Relaxed surfaces of MgGeGaN3 (Cc)

Miller indices refer to the conventional cell with roughly a = 9.7 Å, b = 5.6 Å, c = 5.2 Å, beta = 90.2°. A slab's termination, or an adsorbate's site, needn't be the most stable one. Unless it was free, the lattice is the bulk crystal's, which may come from another functional.

A (010) slab (8 Ga, 8 Ge, 8 Mg and 24 N atoms), relaxed in r2SCAN:
48
Lattice="5.141 0 0 0.0057 9.6825 0 0 0 23.8799" pbc="T T F"
N 0.687 7.973 7.226
N 0.614 1.75 7.284
N 0.534 4.797 7.42
Mg 2.536 4.845 7.386
Ga 2.397 1.598 7.558
Ge 2.383 8.071 7.578
Mg 0 0.001 8.083
N 3.123 9.635 8.06
Ge 0.048 3.232 8.156
Ga 0.021 6.447 8.152
N 3.215 6.591 8.225
N 3.282 3.129 8.307
N 0.699 3.134 9.982
Mg 2.6 0.002 10.136
Ge 2.573 3.235 10.096
Ga 2.554 6.441 10.104
N 0.624 6.592 10.061
N 0.519 9.637 10.187
N 3.103 4.793 10.872
Ga 0.004 1.617 10.999
N 3.196 1.764 11.028
Mg 0.035 4.841 10.99
Ge 0.031 8.068 10.989
N 3.28 7.962 11.118
N 0.709 7.962 12.762
Ga 2.574 1.617 12.881
N 0.626 1.764 12.852
Mg 2.605 4.841 12.89
Ge 2.601 8.068 12.891
N 0.533 4.793 13.007
Mg 0.029 0.002 13.744
N 3.09 9.637 13.692
Ge 0.002 3.235 13.784
Ga 5.125 6.441 13.776
N 3.195 6.592 13.819
N 3.269 3.134 13.897
N 0.711 3.129 15.573
Ge 2.619 3.232 15.723
Ga 2.591 6.447 15.728
N 0.645 6.591 15.655
Mg 2.57 0.001 15.797
N 0.553 9.635 15.82
Ga 4.967 1.598 16.322
Ge 4.953 8.071 16.301
N 3.104 4.797 16.459
Mg 5.106 4.845 16.494
N 3.185 1.75 16.596
N 3.258 7.973 16.654

A (110) slab (6 Ga, 6 Ge, 6 Mg and 18 N atoms), relaxed in r2SCAN with the first 12 atoms held:
36
Lattice="5.141 0 0 0.0029 5.5937 0 0 0 27.313" pbc="T T F"
Ge 0.003 3.258 12.017
Mg 2.588 5.127 12.01
N 3.257 3.112 12.053
N 0.505 5.013 12.113
N 0.687 2.287 13.48
Ga 5.119 0.451 13.642
Ge 2.574 2.329 13.624
N 3.176 0.579 13.72
N 3.076 3.285 15.098
Mg 0.018 3.253 15.248
Ga 2.551 5.125 15.231
N 0.608 5.257 15.303
N 3.264 0.406 7.226
N 0.517 2.286 7.19
Mg 2.525 2.305 7.211
Ge 5.012 0.658 7.437
N 0.703 5.105 8.598
Ga 5.108 3.294 8.766
N 3.169 3.401 8.825
Ge 2.595 5.16 8.751
N 3.07 0.507 10.239
Ga 2.55 2.356 10.397
N 0.602 2.491 10.409
Mg 0.01 0.489 10.47
N 3.253 0.29 16.882
Ge 5.14 0.459 16.891
N 0.496 2.214 16.929
Mg 2.586 2.307 16.863
N 0.687 5.079 18.342
N 3.192 3.366 18.547
Ge 2.577 5.105 18.509
Ga 5.132 3.226 18.558
Ga 2.39 2.199 19.844
N 3.111 0.481 19.934
Mg 5.111 0.539 20.076
N 0.609 2.438 20.153

A (100) slab (6 Ga, 6 Ge, 6 Mg and 18 N atoms), relaxed in r2SCAN with the first 12 atoms held:
36
Lattice="5.141 0 0 0 5.6041 0 0 0 27.2319" pbc="T T F"
Ga 5.116 0.918 12.001
Ga 2.545 4.686 12.001
N 3.173 0.914 12.151
N 0.602 4.69 12.151
N 0.684 1.978 13.508
N 3.254 3.626 13.508
Ge 2.571 1.874 13.617
Ge 0 3.73 13.617
Mg 0.015 0.932 15.231
N 3.073 1.077 15.184
N 0.502 4.527 15.184
Mg 2.585 4.672 15.231
N 0.601 1.886 7.252
N 3.172 3.718 7.252
Ga 2.448 1.995 7.355
Ga 5.018 3.61 7.355
N 3.245 0.817 8.618
N 0.674 4.787 8.618
Ge 5.129 0.927 8.736
Ge 2.559 4.677 8.736
N 0.487 1.72 10.294
N 3.057 3.884 10.294
Mg 2.57 1.871 10.444
Mg 0 3.733 10.444
Ga 2.548 1.894 16.878
Ga 5.118 3.711 16.878
N 0.607 1.879 16.954
N 3.178 3.725 16.954
N 3.27 0.82 18.343
N 0.699 4.784 18.343
Ge 0.025 0.946 18.5
Ge 2.596 4.658 18.5
N 0.529 1.745 20.025
Mg 2.552 1.915 20.017
Mg 5.123 3.689 20.017
N 3.099 3.859 20.025

A (310) slab (8 Ga, 8 Ge, 8 Mg and 24 N atoms), relaxed in r2SCAN with the first 24 atoms held:
48
Lattice="5.141 0 0 0.0029 9.7006 0 0 0 23.8735" pbc="T T F"
N 3.257 2.271 10.03
N 3.076 5.754 9.957
Ge 0.003 2.415 10.072
Mg 0.018 5.652 10.07
Ga 5.121 8.872 10.076
N 3.178 8.944 10.207
N 0.687 0.842 10.853
Ge 2.574 0.807 10.999
N 0.505 3.887 11.032
Mg 2.588 4.037 11
Ga 2.551 7.282 10.992
N 0.608 7.359 11.12
N 3.076 0.898 12.754
N 3.26 7.115 12.827
Mg 0.018 0.795 12.867
Ga 5.121 4.016 12.873
Ge 0.006 7.259 12.869
N 3.178 4.087 13.004
N 0.69 5.687 13.649
Ga 2.551 2.425 13.789
Ge 2.576 5.651 13.796
N 0.508 8.731 13.829
Mg 2.591 8.881 13.797
N 0.608 2.503 13.917
N 3.111 0.89 7.093
Mg 5.084 0.827 7.251
N 3.264 7.149 7.31
N 3.192 4.093 7.448
Ga 5.005 4.035 7.579
Ge 4.988 7.252 7.58
N 0.721 5.693 7.996
Ga 2.606 2.341 8.067
Mg 2.605 8.965 8.073
Ge 2.614 5.658 8.167
N 0.552 8.755 8.193
N 0.646 2.51 8.3
N 3.108 5.74 15.568
N 3.3 2.284 15.681
Ge 0.075 2.49 15.727
Ga 0.034 8.794 15.746
Mg 0.016 5.64 15.816
N 3.238 8.919 15.845
N 0.724 0.828 16.338
Ge 2.478 0.778 16.256
Ga 2.36 7.274 16.361
Mg 2.522 4.042 16.556
N 0.533 3.899 16.672
N 0.607 7.334 16.736
